Relaxed point defects in TlIn7Te8Se4 (P1)

Each is one defect in a periodic cell, named by the atoms that it adds and removes. Nearby atoms may have rearranged, and its site needn't be the most stable one. Unless it was free, the lattice is the bulk crystal's, which may come from another functional.

One interstitial Ag atom (AgIn21Se12Te24Tl3), relaxed in r2SCAN+rVV10 with the lattice free:
61
Lattice="-10.0362 -0.0267 7.174 -12.3935 0.2036 -7.0528 -17.4102 -12.825 7.4053" pbc="T T T"
Se -13.453 -0.759 -6.028
In -17.451 -3.167 -3.462
Te -14.766 -2.728 -2.711
Te -11.347 -0.863 -2.627
Te -18.84 -0.83 -2.611
Se -18.608 -5.219 -2.485
Tl -21.561 -7.003 0.126
In -14.962 -3.067 0.076
In -7.468 -3.074 0.062
In -22.489 -2.899 0.143
In -3.431 -1.133 0.148
In -10.846 -1.122 0.161
In -18.427 -1.016 0.187
In -26.04 -9.34 0.446
Te -16.406 -5.339 0.849
Te -12.273 -3.496 0.835
Te -23.864 -5.224 0.877
Te -19.784 -3.42 0.866
Te -23.324 -9.466 1.078
Se -8.499 -0.984 1.096
Te -27.467 -11.68 1.203
Se -16.068 -1.011 1.202
Se -27.089 -7.34 1.631
Se -19.438 -7.455 1.744
In -8.542 -5.245 3.542
In -15.997 -5.205 3.636
In -12.533 -3.275 3.646
In -23.455 -5.153 3.658
In -20.002 -3.22 3.677
In -31.087 -9.499 3.837
In -23.621 -9.614 3.86
In -27.074 -11.532 4.018
Te -17.614 -7.391 4.441
Te -10.198 -7.407 4.353
Te -9.848 -2.856 4.38
Te -17.314 -2.81 4.425
Te -25.081 -7.289 4.547
Te -13.917 -0.95 4.504
Se -32.14 -11.754 4.603
Se -13.649 -5.355 4.61
Se -21.114 -5.292 4.652
Te -20.967 -9.211 4.755
Te -28.443 -9.134 4.774
Se -24.687 -11.7 4.856
Ag -32.471 -11.891 7.174
Tl -16.965 -7.488 7.321
Tl -24.364 -7.404 7.434
In -21.067 -9.532 7.561
In -28.468 -9.401 7.583
Te -18.962 -5.398 7.936
Te -14.81 -3.596 7.96
Te -18.37 -10.017 8.129
Te -22.587 -11.844 8.244
Te -25.801 -9.97 8.154
Te -29.863 -11.764 8.393
Se -22.058 -7.519 8.793
In -26.164 -9.736 10.918
In -22.229 -11.687 11.05
In -29.618 -11.628 11.241
Te -23.522 -9.302 11.864
Se -27.227 -11.753 12.07
